Relaxed structures from a DFT study of these cases:
- a 2-atom In cluster on monolayer h-BN
- a single In adatom on monolayer h-BN
- a 3-atom In cluster on monolayer h-BN
- a 4-atom In cluster on monolayer h-BN
- a 5-atom In cluster on monolayer h-BN
- a 6-atom In cluster on monolayer h-BN

They can include metastable forms and reference structures, such as a clean host or a free molecule. Learned potentials proposed many of the starting structures, and made any amorphous part.

A slab (B25InN25, net moment 1 μB), relaxed in r2SCAN+rVV10:
51
Lattice="12.4975 0 0 6.2488 10.8232 0 0 0 18.5" pbc="T T F"
B 0 0 2
B 10 0 2.002
N 1.249 0.722 2
N 3.748 0.722 2.004
N 8.748 0.722 1.997
N 11.248 0.722 1.997
B 1.249 2.164 2.005
B 3.748 2.165 2.012
B 6.253 2.173 2.016
B 8.749 2.167 1.982
B 11.248 2.165 1.994
N 2.499 2.886 2.011
N 4.999 2.886 2.02
N 7.501 2.888 1.964
N 9.999 2.886 1.982
N 12.498 2.886 2
B 2.499 4.33 2.013
B 5 4.331 2.014
B 7.5 4.331 1.98
B 9.998 4.33 1.983
B 12.497 4.33 2
N 3.749 5.051 2.016
N 6.249 5.051 1.999
N 8.749 5.051 1.978
N 11.248 5.051 1.989
N 13.747 5.051 2.009
B 3.749 6.494 2.014
B 6.249 6.494 2.001
B 8.748 6.494 1.984
B 11.247 6.494 1.988
B 13.747 6.494 2.008
N 4.999 7.215 2.011
N 7.498 7.215 1.99
N 9.998 7.215 1.979
N 12.498 7.215 1.996
N 14.997 7.216 2.014
B 5 8.658 2.008
B 7.499 8.658 1.995
B 9.997 8.657 1.979
B 12.495 8.657 1.994
B 14.998 8.658 2.013
N 6.248 9.38 2.001
N 8.748 9.38 1.988
N 11.247 9.377 1.966
N 13.747 9.381 2.013
N 16.247 9.38 2.011
B 8.746 10.822 1.999
B 11.242 10.816 2.018
B 13.753 10.821 2.014
N 6.248 0.722 2.051
In 5.923 0.926 5.05

A slab (B25InN25, net moment 1 μB), relaxed in r2SCAN+rVV10:
51
Lattice="12.4975 0 0 6.2488 10.8232 0 0 0 18.5" pbc="T T F"
B 5.001 -0.001 2.006
B 7.498 -0.001 2.002
N 3.749 0.722 2.008
N 6.249 0.722 2.002
N 8.748 0.721 2.001
N 11.246 0.722 2.006
B 1.254 2.173 2.022
B 3.75 2.167 1.993
B 6.249 2.165 1.999
B 8.747 2.164 2.004
B 11.246 2.165 2.01
N 2.502 2.888 1.973
N 4.999 2.886 1.991
N 7.499 2.886 2
N 9.998 2.886 2.007
N 12.497 2.887 2.017
B 2.501 4.331 1.981
B 4.999 4.33 1.987
B 7.498 4.329 1.998
B 9.998 4.33 2.007
B 12.498 4.332 2.006
N 3.749 5.051 1.979
N 6.249 5.051 1.989
N 8.748 5.051 2.003
N 11.248 5.051 2.007
N 13.747 5.051 1.993
B 3.749 6.494 1.983
B 6.248 6.494 1.987
B 8.748 6.494 2.001
B 11.248 6.494 2.006
B 13.748 6.494 1.996
N 4.999 7.215 1.979
N 7.499 7.215 1.992
N 9.998 7.215 2.006
N 12.498 7.215 2.004
N 14.997 7.215 1.988
B 4.998 8.657 1.98
B 7.497 8.656 1.994
B 10 8.657 2.009
B 12.498 8.658 2.005
B 14.997 8.658 1.994
N 6.248 9.377 1.974
N 8.748 9.38 2.011
N 11.248 9.38 2.01
N 13.747 9.38 2.001
N 16.247 9.38 1.988
B 8.754 10.82 2.02
B 16.245 10.821 1.998
B 18.74 10.816 2.023
N 1.25 0.722 2.058
In 1.007 0.901 5.028

A slab (B25InN25, net moment 1 μB), relaxed in PBEsol:
51
Lattice="12.5185 0 0 6.2592 10.8413 0 0 0 18.5311" pbc="T T F"
B 5.009 -0.001 2.008
B 7.511 -0.001 1.998
N 3.755 0.723 2.021
N 6.259 0.723 1.998
N 8.762 0.723 2.002
N 11.264 0.723 2.036
B 3.757 2.171 2.002
B 6.259 2.168 1.994
B 8.762 2.168 2.002
B 11.264 2.169 2.029
N 2.508 2.895 1.99
N 5.008 2.891 1.988
N 7.511 2.891 1.994
N 10.014 2.891 2.009
N 12.517 2.893 2.038
B 2.505 4.339 1.983
B 5.008 4.337 1.98
B 7.511 4.337 1.99
B 10.015 4.338 2.003
B 12.519 4.34 2.011
N 3.756 5.06 1.973
N 6.26 5.059 1.98
N 8.763 5.059 1.995
N 11.267 5.06 2.004
N 13.77 5.06 1.994
B 3.755 6.505 1.976
B 6.259 6.504 1.98
B 8.763 6.504 1.994
B 11.267 6.506 2
B 13.771 6.505 1.991
N 5.007 7.226 1.973
N 7.511 7.227 1.988
N 10.015 7.228 2
N 12.518 7.228 1.997
N 15.022 7.228 1.981
B 5.006 8.671 1.984
B 7.509 8.67 2.001
B 10.016 8.672 2.009
B 12.519 8.673 1.999
B 15.022 8.673 1.99
N 6.258 9.39 1.992
N 8.762 9.396 2.022
N 11.266 9.396 2.007
N 13.77 9.396 1.996
N 16.274 9.395 1.994
B 8.77 10.838 2.041
B 16.272 10.84 2.01
N 1.252 0.723 2.091
B 1.257 2.179 2.062
B 6.253 10.832 2.067
In 0.904 0.928 4.915

A slab (B25InN25, net moment 1 μB), relaxed in rev-vdW-DF2:
51
Lattice="12.5465 0 0 6.2732 10.8656 0 0 0 18.5725" pbc="T T F"
B 5.021 -0.001 2.014
B 7.528 -0.001 2.009
N 3.764 0.724 2.016
N 6.273 0.724 2.01
N 8.782 0.724 2.009
N 11.291 0.724 2.013
B 1.258 2.182 2.03
B 3.765 2.175 2.001
B 6.273 2.173 2.007
B 8.781 2.173 2.011
B 11.29 2.174 2.018
N 2.511 2.899 1.981
N 5.019 2.897 1.999
N 7.528 2.897 2.008
N 10.037 2.897 2.014
N 12.546 2.898 2.025
B 2.51 4.348 1.989
B 5.019 4.347 1.994
B 7.527 4.346 2.006
B 10.037 4.347 2.015
B 12.547 4.349 2.014
N 3.764 5.071 1.987
N 6.273 5.071 1.997
N 8.783 5.071 2.01
N 11.292 5.071 2.015
N 13.801 5.071 2.001
B 3.764 6.519 1.991
B 6.273 6.519 1.995
B 8.782 6.519 2.009
B 11.292 6.52 2.014
B 13.802 6.52 2.004
N 5.018 7.243 1.987
N 7.528 7.244 2
N 10.037 7.244 2.013
N 12.546 7.244 2.012
N 15.056 7.244 1.996
B 5.017 8.691 1.988
B 7.526 8.691 2.002
B 10.039 8.691 2.017
B 12.547 8.692 2.013
B 15.056 8.692 2.001
N 6.273 9.414 1.982
N 8.782 9.417 2.019
N 11.292 9.417 2.017
N 13.801 9.417 2.008
N 16.31 9.417 1.996
B 8.789 10.862 2.028
B 16.308 10.864 2.006
B 18.814 10.859 2.031
N 1.254 0.725 2.066
In 1.011 0.904 5.047

A slab (B25In2N25, net moment 2 μB), relaxed in r2SCAN+rVV10:
52
Lattice="12.4975 0 0 6.2488 10.8232 0 0 0 18.5" pbc="T T F"
B 0 0 1.996
B 2.5 0.002 1.991
B 4.999 0.002 1.999
B 7.497 0 2
B 9.998 0 2
N 1.25 0.721 1.99
N 3.75 0.723 1.996
N 6.248 0.723 1.999
N 8.748 0.721 1.998
N 11.248 0.722 1.995
B 1.251 2.163 1.991
B 3.749 2.166 2
B 6.248 2.166 2
B 8.747 2.163 1.997
B 11.248 2.163 1.994
N 2.499 2.886 1.996
N 4.999 2.886 2
N 7.499 2.886 1.994
N 9.997 2.886 1.994
N 12.498 2.885 1.984
B 2.502 4.328 1.999
B 4.999 4.329 2
B 7.496 4.328 1.991
B 9.992 4.325 2.009
B 12.504 4.324 2.008
N 8.747 5.05 1.985
N 11.248 5.049 2.045
N 3.749 5.051 2
N 6.248 5.051 1.996
N 13.748 5.05 1.996
B 3.749 6.494 2.001
B 6.247 6.494 1.998
B 8.742 6.491 2.009
B 11.253 6.496 2.033
B 13.749 6.494 1.999
N 4.999 7.216 2
N 7.498 7.215 1.996
N 9.997 7.216 2.046
N 12.498 7.216 1.995
N 14.997 7.215 1.999
B 4.999 8.659 2.001
B 7.498 8.66 1.996
B 9.997 8.666 2.009
B 12.499 8.66 1.999
B 14.997 8.659 2.001
N 6.25 9.38 1.997
N 8.748 9.382 1.985
N 11.248 9.381 1.996
N 13.747 9.38 1.998
N 16.247 9.38 2.002
In 11.412 4.855 5.121
In 9.906 7.451 5.121

A slab (B25In2N25, net moment 2 μB), relaxed in r2SCAN+rVV10:
52
Lattice="12.4975 0 0 6.2488 10.8232 0 0 0 18.5" pbc="T T F"
B 2.501 -0.001 1.986
B 5 0 1.989
B 7.498 0 1.999
B 9.996 -0.001 1.998
N 1.25 0.721 1.986
N 3.75 0.722 1.98
N 6.249 0.722 1.992
N 8.748 0.722 1.998
N 11.247 0.72 1.989
B 1.256 2.16 2.006
B 3.752 2.163 1.979
B 6.249 2.164 1.991
B 8.746 2.164 1.999
B 11.241 2.16 2.016
N 2.501 2.885 1.977
N 5 2.886 1.985
N 7.498 2.886 1.994
N 9.998 2.886 2.003
B 2.506 4.326 2.019
B 5.001 4.329 1.995
B 7.498 4.329 1.997
B 9.996 4.329 2.003
B 12.492 4.332 2.046
N 3.749 5.051 2.001
N 6.249 5.051 1.998
N 8.748 5.051 1.997
N 11.247 5.052 2.001
B 3.75 6.495 2.004
B 6.249 6.494 2.002
B 8.748 6.494 1.996
B 11.246 6.496 1.999
B 13.748 6.502 2.02
N 4.999 7.215 2.006
N 7.498 7.215 1.997
N 9.998 7.215 1.991
N 12.497 7.216 1.998
N 14.998 7.217 1.992
B 4.999 8.659 2.001
B 7.499 8.658 1.994
B 9.998 8.659 1.991
B 12.497 8.661 1.999
B 14.997 8.66 1.999
N 6.249 9.38 1.993
N 8.749 9.38 1.988
N 11.248 9.38 1.993
N 13.747 9.38 2.001
N 16.247 9.38 1.998
B 6.248 10.821 1.993
N 12.498 2.884 2.053
N 13.748 5.052 2.069
In 12.463 2.59 5.107
In 13.73 5.317 5.123

A slab (B25In2N25, net moment 2 μB), relaxed in PBEsol:
52
Lattice="12.5185 0 0 6.2592 10.8413 0 0 0 18.5311" pbc="T T F"
B 0 0 1.988
B 2.503 0.002 1.988
B 5.008 0.002 1.996
B 7.511 0 1.991
B 10.015 0 1.991
N 1.252 0.723 1.982
N 3.755 0.723 1.99
N 6.259 0.723 1.989
N 8.763 0.723 1.989
N 11.267 0.723 1.99
B 1.254 2.167 1.988
B 3.756 2.168 1.99
B 6.258 2.168 1.989
B 8.761 2.167 1.995
B 11.267 2.166 2
N 2.504 2.891 1.99
N 5.007 2.891 1.988
N 7.51 2.89 1.99
N 10.014 2.89 2.006
N 12.519 2.889 1.995
B 2.506 4.336 1.996
B 5.007 4.336 1.989
B 7.509 4.335 1.993
B 10.008 4.332 2.04
B 12.526 4.331 2.038
N 3.756 5.059 1.99
N 6.259 5.059 1.99
N 8.761 5.058 2.005
N 13.772 5.06 2.009
B 3.756 6.505 1.991
B 6.258 6.504 1.995
B 8.756 6.502 2.04
B 13.773 6.506 2.007
N 5.007 7.227 1.99
N 7.51 7.228 2.006
N 12.521 7.229 2.017
N 15.023 7.228 1.992
B 5.007 8.673 1.991
B 7.509 8.675 2
B 10.014 8.682 2.038
B 12.521 8.675 2.007
B 15.023 8.674 1.992
N 6.259 9.396 1.99
N 8.761 9.397 1.995
N 11.268 9.397 2.009
N 13.771 9.396 1.992
N 16.274 9.396 1.99
N 11.267 5.057 2.086
B 11.273 6.508 2.082
N 10.013 7.229 2.086
In 11.452 4.879 5.055
In 9.95 7.478 5.055

A slab (B25In2N25, net moment 2 μB), relaxed in rev-vdW-DF2:
52
Lattice="12.5465 0 0 6.2732 10.8656 0 0 0 18.5725" pbc="T T F"
B 0 0 1.999
B 2.51 0.002 1.995
B 5.019 0.002 2.004
B 7.527 0 2.007
B 10.037 0 2.006
N 1.255 0.724 1.993
N 3.765 0.725 2.002
N 6.273 0.726 2.006
N 8.782 0.723 2.005
N 11.292 0.724 2
B 1.255 2.171 1.995
B 3.764 2.174 2.006
B 6.273 2.174 2.007
B 8.781 2.171 2.004
B 11.292 2.172 1.999
N 2.508 2.898 2.001
N 5.018 2.897 2.007
N 7.529 2.897 2.003
N 10.037 2.897 2.003
N 12.547 2.896 1.991
B 2.512 4.346 2.004
B 5.018 4.346 2.007
B 7.525 4.345 2
B 10.032 4.342 2.023
B 12.553 4.342 2.021
N 3.764 5.071 2.006
N 6.272 5.071 2.003
N 8.781 5.069 1.998
N 13.802 5.07 2.004
B 3.764 6.52 2.007
B 6.272 6.519 2.005
B 8.777 6.516 2.023
B 13.803 6.519 2.006
N 5.019 7.245 2.006
N 7.528 7.243 2.004
N 12.548 7.245 2.008
N 15.056 7.243 2.005
B 5.019 8.693 2.007
B 7.528 8.693 2
B 10.037 8.699 2.021
B 12.547 8.694 2.006
B 15.056 8.692 2.008
N 6.274 9.417 2.001
N 8.782 9.419 1.991
N 11.292 9.418 2.005
N 13.801 9.417 2.005
N 16.31 9.416 2.008
N 11.292 5.069 2.063
B 11.297 6.522 2.051
N 10.036 7.244 2.064
In 11.485 4.85 5.187
In 9.941 7.52 5.187

A slab (B25In3N25, net moment 3 μB), relaxed in r2SCAN+rVV10:
53
Lattice="12.4975 0 0 6.2488 10.8232 0 0 0 18.5" pbc="T T F"
B 7.498 4.328 1.95
N 6.25 5.051 1.918
B 6.249 6.493 1.945
B 0 0.002 2.017
B 2.5 0 2.019
B 4.999 0 2.019
B 7.498 0 2.019
B 9.997 0 2.019
N 1.251 0.722 2.022
N 3.749 0.723 2.019
N 6.248 0.722 2.013
N 8.748 0.721 2.015
N 11.247 0.721 2.021
B 1.25 2.165 2.023
B 3.749 2.166 2.008
B 6.249 2.164 1.989
B 8.748 2.164 1.999
B 11.249 2.164 2.019
N 2.499 2.887 2.014
N 4.999 2.887 1.983
N 7.498 2.886 1.971
N 9.998 2.885 2.006
N 12.497 2.886 2.022
B 2.499 4.33 2.004
B 4.999 4.33 1.958
B 9.999 4.327 1.993
B 12.498 4.329 2.019
N 3.749 5.05 1.974
N 8.749 5.051 1.963
N 11.247 5.05 2.008
N 13.747 5.05 2.018
B 3.748 6.492 1.986
B 8.749 6.495 1.966
B 11.249 6.493 2.01
B 13.748 6.493 2.02
N 4.999 7.215 1.973
N 7.499 7.216 1.954
N 9.998 7.216 1.992
N 12.498 7.214 2.023
N 14.998 7.215 2.013
B 7.499 8.66 1.986
B 9.999 8.659 2.007
B 12.498 8.658 2.024
B 14.996 8.659 2.019
B 17.497 8.661 1.996
N 6.249 9.381 1.998
N 8.748 9.38 2.007
N 11.248 9.38 2.022
N 13.747 9.38 2.025
N 16.247 9.379 2.013
In 8.586 5.71 5.483
In 5.593 7.385 5.483
In 5.951 4.508 5.582

A slab (B25In3N25, net moment 3 μB), relaxed in r2SCAN+rVV10:
53
Lattice="12.4975 0 0 6.2488 10.8232 0 0 0 18.5" pbc="T T F"
B 4.999 8.658 1.949
N 6.249 9.38 1.916
B 6.249 10.822 1.947
B 2.502 0 1.977
B 5 0 2.01
B 7.498 -0.001 2.009
N 1.25 0.72 1.97
N 3.751 0.722 1.994
N 6.249 0.722 2.017
N 8.748 0.722 1.997
N 11.247 0.721 1.965
B 1.25 2.165 2
B 3.749 2.165 2.011
B 6.249 2.165 2.02
B 8.748 2.165 2.011
B 11.247 2.166 1.997
N 2.498 2.885 2.016
N 4.999 2.886 2.02
N 7.499 2.886 2.02
N 9.998 2.887 2.01
N 12.497 2.885 2.012
B 2.5 4.329 2.024
B 4.999 4.33 2.017
B 7.498 4.33 2.017
B 9.998 4.33 2.021
B 12.497 4.33 2.026
N 13.747 5.05 2.029
N 3.749 5.051 2.018
N 6.248 5.051 2.009
N 8.748 5.051 2.016
N 11.248 5.051 2.027
B 3.749 6.494 2.002
B 6.249 6.494 1.985
B 8.749 6.494 2.002
B 11.248 6.494 2.025
B 13.747 6.493 2.024
N 4.999 7.216 1.973
N 7.499 7.215 1.971
N 9.998 7.216 2.011
N 12.498 7.216 2.026
N 14.996 7.215 2.008
B 7.497 8.657 1.954
B 9.999 8.658 2.001
B 12.498 8.658 2.021
B 14.996 8.657 1.994
N 8.748 9.38 1.974
N 11.248 9.38 2.014
N 13.747 9.38 2.011
N 16.246 9.38 1.959
B 16.244 10.821 1.97
In 11.042 0.489 5.49
In 8.176 10.518 5.46
In 5.957 8.657 5.619

A slab (B25In3N25, net moment 3 μB), relaxed in r2SCAN+rVV10:
53
Lattice="12.4975 0 0 6.2488 10.8232 0 0 0 18.5" pbc="T T F"
N 1.251 0.722 1.949
B 0.003 -0.001 1.961
B 2.5 0 1.972
B 4.998 0 2.005
B 7.498 0 2.004
B 9.995 0 1.985
N 3.749 0.722 1.993
N 6.249 0.72 2.009
N 8.748 0.723 1.99
N 11.248 0.722 1.984
B 1.251 2.165 1.982
B 3.75 2.164 2.002
B 6.248 2.164 2.012
B 8.747 2.166 2.005
B 11.248 2.168 1.995
N 2.5 2.886 1.999
N 4.999 2.886 2.012
N 7.497 2.886 2.013
N 9.998 2.886 2.009
N 12.498 2.886 1.997
B 2.499 4.329 2.011
B 4.999 4.329 2.014
B 7.499 4.329 2.016
B 9.999 4.33 2.016
B 12.498 4.329 2.012
N 3.748 5.051 2.014
N 6.249 5.05 2.013
N 8.749 5.051 2.016
N 11.248 5.051 2.018
N 13.747 5.051 2.014
B 3.75 6.494 2.008
B 6.25 6.493 2.002
B 8.749 6.494 2.008
B 11.248 6.495 2.017
B 13.747 6.494 2.016
N 5 7.215 1.996
N 7.499 7.215 1.994
N 9.998 7.216 2.01
N 12.498 7.216 2.018
N 14.997 7.215 2.011
B 5 8.657 1.977
B 7.498 8.658 1.973
B 9.998 8.659 1.999
B 12.497 8.659 2.014
B 14.997 8.658 2.005
N 6.249 9.38 1.95
N 8.747 9.379 1.975
N 11.248 9.38 2.007
N 13.748 9.38 2.009
N 16.248 9.38 1.988
In 10.857 0.286 5.356
In 7.441 10.492 5.598
In 0.144 0.042 8.285

A slab (B25In3N25, net moment 1 μB), relaxed in r2SCAN+rVV10:
53
Lattice="12.4975 0 0 6.2488 10.8232 0 0 0 18.5" pbc="T T F"
B 5 -0.001 1.997
B 7.497 -0.001 1.997
N 1.249 0.722 2.009
N 3.75 0.721 1.988
N 6.249 0.721 1.998
N 8.748 0.722 1.986
N 11.248 0.722 2.007
B 3.75 2.165 1.997
B 6.249 2.165 2.003
B 8.748 2.165 1.995
B 11.248 2.171 1.991
B 13.747 2.171 1.994
N 2.499 2.886 1.994
N 4.999 2.886 2.004
N 7.499 2.886 2.002
N 9.998 2.887 1.988
N 12.497 2.888 1.979
B 4.999 4.33 2.01
B 7.498 4.329 2.008
B 9.998 4.331 2
B 12.498 4.332 1.996
B 14.997 4.331 2.004
N 3.749 5.051 2.009
N 6.249 5.051 2.011
N 8.748 5.051 2.006
N 11.248 5.051 2
N 13.748 5.051 2.002
B 3.749 6.494 2.009
B 6.249 6.493 2.009
B 8.749 6.494 2.007
B 11.248 6.495 2.007
B 13.747 6.495 2.009
N 4.999 7.215 2.005
N 7.498 7.215 2.003
N 9.998 7.216 2.005
N 12.497 7.216 2.008
N 14.997 7.216 2.007
B 4.998 8.656 1.997
B 7.499 8.656 1.995
B 9.999 8.657 2.001
B 12.497 8.658 2.007
B 14.995 8.658 2.003
N 6.249 9.379 1.985
N 8.748 9.379 1.989
N 11.248 9.38 2.001
N 13.747 9.38 2.003
N 16.246 9.38 1.993
B 6.249 10.817 1.995
B 8.754 10.82 1.996
B 16.241 10.82 1.995
In 1.531 0.697 5.194
In 10.97 0.706 5.194
In 12.5 0.734 7.601

A slab (B25In3N25, net moment 3 μB), relaxed in PBEsol:
53
Lattice="12.5185 0 0 6.2592 10.8413 0 0 0 18.5311" pbc="T T F"
N 6.26 5.059 1.922
B 6.26 6.504 1.948
B 0 0.002 2.02
B 2.504 0 2.022
B 5.007 0 2.023
B 7.511 0 2.022
B 10.014 0 2.022
N 1.253 0.723 2.025
N 3.756 0.724 2.023
N 6.259 0.723 2.016
N 8.763 0.723 2.019
N 11.266 0.722 2.024
B 1.252 2.169 2.026
B 3.755 2.169 2.011
B 6.259 2.168 1.992
B 8.762 2.168 2.003
B 11.267 2.167 2.023
N 2.503 2.892 2.017
N 5.007 2.892 1.986
N 7.511 2.891 1.974
N 10.015 2.89 2.009
N 12.518 2.891 2.026
B 2.503 4.337 2.008
B 5.007 4.337 1.961
B 7.511 4.335 1.953
B 10.016 4.334 1.996
B 12.518 4.336 2.023
N 3.756 5.059 1.978
N 8.764 5.06 1.966
N 11.266 5.059 2.012
N 13.77 5.059 2.021
B 3.754 6.503 1.989
B 8.764 6.506 1.969
B 11.267 6.504 2.013
B 13.771 6.504 2.023
N 5.008 7.228 1.977
N 7.511 7.228 1.958
N 10.015 7.228 1.995
N 12.519 7.226 2.026
N 15.023 7.227 2.016
B 7.511 8.675 1.989
B 10.016 8.674 2.011
B 12.518 8.672 2.028
B 15.021 8.673 2.022
B 17.526 8.675 1.999
N 6.26 9.397 2.002
N 8.763 9.396 2.011
N 11.267 9.396 2.025
N 13.77 9.396 2.028
N 16.274 9.395 2.016
In 8.601 5.719 5.492
In 5.602 7.397 5.492
In 5.961 4.516 5.591

A slab (B25In3N25, net moment 3 μB), relaxed in rev-vdW-DF2:
53
Lattice="12.5465 0 0 6.2732 10.8656 0 0 0 18.5725" pbc="T T F"
N 6.273 5.07 1.938
B 0 0.001 2.023
B 2.509 0.001 2.025
B 5.019 0.001 2.026
B 7.528 0 2.027
B 10.037 0 2.026
N 1.254 0.724 2.029
N 3.764 0.724 2.025
N 6.274 0.724 2.02
N 8.783 0.724 2.025
N 11.292 0.725 2.029
B 1.255 2.174 2.031
B 3.764 2.173 2.014
B 6.273 2.173 1.999
B 8.782 2.173 2.01
B 11.292 2.174 2.029
N 2.509 2.897 2.021
N 5.019 2.897 1.992
N 7.528 2.897 1.984
N 10.037 2.898 2.016
N 12.546 2.897 2.032
B 2.509 4.346 2.012
B 5.017 4.346 1.97
B 7.527 4.345 1.964
B 10.038 4.346 2.002
B 12.547 4.346 2.027
N 3.763 5.071 1.983
N 8.782 5.071 1.976
N 11.292 5.071 2.016
N 13.801 5.071 2.024
B 3.763 6.519 1.991
B 6.274 6.518 1.956
B 8.783 6.52 1.975
B 11.292 6.519 2.016
B 13.801 6.519 2.025
N 5.019 7.243 1.979
N 7.528 7.244 1.963
N 10.037 7.244 1.999
N 12.546 7.244 2.028
N 15.056 7.243 2.017
B 5.018 8.694 1.999
B 7.528 8.693 1.991
B 10.037 8.693 2.013
B 12.547 8.693 2.03
B 15.056 8.692 2.023
N 6.274 9.417 2.002
N 8.782 9.417 2.013
N 11.292 9.417 2.028
N 13.801 9.416 2.032
N 16.311 9.417 2.017
In 8.723 5.694 5.573
In 5.517 7.51 5.569
In 5.976 4.581 5.658

A slab (B25In3N25, net moment 3 μB), relaxed in PBEsol:
53
Lattice="12.5185 0 0 6.2592 10.8413 0 0 0 18.5311" pbc="T T F"
B 2.504 0.001 1.981
B 5.008 0 2.006
B 7.509 0 2.007
B 10.013 -0.001 2
N 1.252 0.723 1.961
N 3.756 0.723 1.996
N 6.259 0.724 2.01
N 8.762 0.722 1.998
N 11.268 0.722 1.996
B 1.252 2.169 1.987
B 3.755 2.168 2.002
B 6.26 2.17 2.012
B 8.764 2.167 2.009
B 11.268 2.17 2.002
N 2.503 2.892 2
N 5.007 2.89 2.011
N 7.513 2.891 2.014
N 10.016 2.891 2.012
N 12.518 2.892 2.001
B 2.505 4.337 2.011
B 5.008 4.336 2.013
B 7.511 4.336 2.015
B 10.014 4.337 2.017
B 12.519 4.338 2.013
N 3.757 5.06 2.013
N 6.259 5.06 2.013
N 8.762 5.059 2.016
N 11.266 5.059 2.018
N 13.771 5.059 2.014
B 3.755 6.505 2.009
B 6.259 6.505 2.003
B 8.762 6.505 2.009
B 11.267 6.504 2.017
B 13.77 6.504 2.016
N 5.007 7.228 1.999
N 7.511 7.228 1.997
N 10.015 7.227 2.011
N 12.518 7.227 2.017
N 15.022 7.228 2.012
B 5.008 8.673 1.986
B 7.513 8.673 1.981
B 10.016 8.672 2.002
B 12.518 8.672 2.014
B 15.02 8.672 2.008
N 6.26 9.394 1.962
N 8.765 9.396 1.983
N 11.266 9.396 2.008
N 13.769 9.396 2.011
N 16.273 9.395 1.997
B 6.263 10.839 1.978
In 10.845 0.327 5.4
In 7.416 10.546 5.672
In 0.115 0.078 8.36

A slab (B25In3N25, net moment 3 μB), relaxed in rev-vdW-DF2:
53
Lattice="12.5465 0 0 6.2732 10.8656 0 0 0 18.5725" pbc="T T F"
B 2.51 0 1.982
B 5.018 0 2.013
B 7.527 0 2.008
B 10.035 -0.001 1.985
N 1.255 0.725 1.961
N 3.764 0.724 2.001
N 6.273 0.724 2.015
N 8.782 0.724 1.991
N 11.292 0.724 1.982
B 1.255 2.173 1.99
B 3.764 2.173 2.01
B 6.273 2.173 2.018
B 8.782 2.173 2.006
B 11.292 2.175 1.994
N 2.509 2.898 2.008
N 5.018 2.897 2.02
N 7.528 2.897 2.018
N 10.038 2.897 2.009
N 12.546 2.898 2.001
B 2.509 4.346 2.02
B 5.019 4.346 2.023
B 7.528 4.346 2.023
B 10.037 4.347 2.021
B 12.547 4.347 2.019
N 3.764 5.071 2.024
N 6.273 5.071 2.023
N 8.782 5.071 2.024
N 11.292 5.071 2.026
N 13.801 5.071 2.024
B 3.764 6.519 2.019
B 6.273 6.519 2.012
B 8.782 6.52 2.018
B 11.292 6.519 2.028
B 13.801 6.519 2.027
N 5.019 7.244 2.006
N 7.528 7.244 2.005
N 10.037 7.243 2.021
N 12.547 7.244 2.028
N 15.056 7.244 2.021
B 5.019 8.692 1.987
B 7.528 8.692 1.985
B 10.037 8.692 2.01
B 12.546 8.692 2.023
B 15.055 8.692 2.011
N 6.273 9.416 1.964
N 8.783 9.417 1.989
N 11.292 9.417 2.017
N 13.801 9.417 2.016
N 16.31 9.416 1.993
B 6.276 10.864 1.968
In 10.787 0.442 5.444
In 7.405 10.645 5.68
In 0.251 0.149 8.496

A slab (B25In4N25), relaxed in r2SCAN+rVV10:
54
Lattice="12.4975 0 0 6.2488 10.8232 0 0 0 18.5" pbc="T T F"
B 2.501 0.003 2.001
B 4.999 0 1.994
B 7.498 0 1.994
B 9.996 0.002 2
B 12.497 0.008 2.036
N 1.25 0.722 2.014
N 3.75 0.722 1.998
N 6.249 0.722 2.002
N 8.748 0.722 1.998
N 11.247 0.721 2.013
B 3.748 2.164 2.006
B 6.249 2.164 2.015
B 8.75 2.164 2.005
B 11.248 2.166 2.007
B 13.747 2.166 2.007
N 2.499 2.886 1.996
N 4.999 2.886 2.012
N 7.499 2.886 2.01
N 9.998 2.886 1.996
N 12.497 2.886 2.001
B 4.994 4.325 2.023
B 7.504 4.325 2.021
B 10 4.327 1.981
B 12.497 4.329 1.986
B 14.994 4.328 1.982
N 3.748 5.048 1.974
N 8.749 5.049 1.972
N 11.248 5.051 1.972
N 13.747 5.051 1.973
B 8.756 6.489 1.993
B 11.25 6.493 1.962
B 13.745 6.493 1.963
B 16.239 6.488 1.994
N 9.999 7.216 1.957
N 12.498 7.215 1.958
N 14.996 7.215 1.958
B 7.506 8.663 2.042
B 10.001 8.66 1.969
B 12.498 8.658 1.969
B 14.994 8.659 1.969
B 17.49 8.663 2.042
N 8.75 9.382 1.982
N 11.248 9.38 1.971
N 13.747 9.38 1.971
N 16.245 9.381 1.982
N 6.249 5.052 2.069
B 6.249 6.495 2.071
N 4.995 7.215 2.059
N 7.503 7.215 2.058
N 6.249 9.38 2.074
In 6.254 5.159 5.226
In 8.326 7.295 5.172
In 16.674 7.289 5.172
In 6.248 9.423 5.203

A slab (B25In4N25), relaxed in r2SCAN+rVV10:
54
Lattice="12.4975 0 0 6.2488 10.8232 0 0 0 18.5" pbc="T T F"
B -0.001 -0.001 2.017
B 5 0 1.979
B 7.502 0.002 1.98
B 9.999 0 2.002
N 1.25 0.721 2.013
N 3.75 0.721 1.999
N 6.249 0.723 1.97
N 8.75 0.722 1.971
N 11.248 0.721 2.014
B 1.25 2.165 2.02
B 3.749 2.169 1.994
B 6.248 2.17 1.968
B 8.75 2.166 1.984
B 11.248 2.164 2.016
N 2.5 2.886 2.013
N 4.999 2.888 1.967
N 7.499 2.887 1.977
N 9.998 2.886 2.005
N 12.498 2.886 2.024
B 2.5 4.33 2.018
B 4.999 4.331 1.998
B 7.498 4.331 1.997
B 9.998 4.329 2.007
B 12.498 4.329 2.019
N 3.749 5.051 2.015
N 6.249 5.051 2.005
N 8.748 5.051 2.003
N 11.248 5.051 2.008
N 13.748 5.051 2.018
B 3.75 6.494 2.022
B 6.248 6.494 2.016
B 8.747 6.493 1.999
B 11.248 6.492 1.99
B 13.748 6.492 2.006
N 4.999 7.215 2.023
N 7.498 7.215 2.007
N 9.998 7.215 1.983
N 12.498 7.214 1.978
N 14.997 7.215 2.014
B 5 8.658 2.021
B 7.497 8.658 2
B 9.993 8.657 1.974
B 12.498 8.654 1.984
B 15.001 8.656 2.01
N 6.248 9.38 2.015
N 8.746 9.38 1.971
N 11.247 9.379 1.975
N 13.747 9.38 2.001
N 16.247 9.38 2.012
B 8.745 10.821 1.996
In 3.849 0.695 5.421
In 6.689 1.439 5.414
In 10.886 8.689 5.407
In 13.726 9.432 5.4
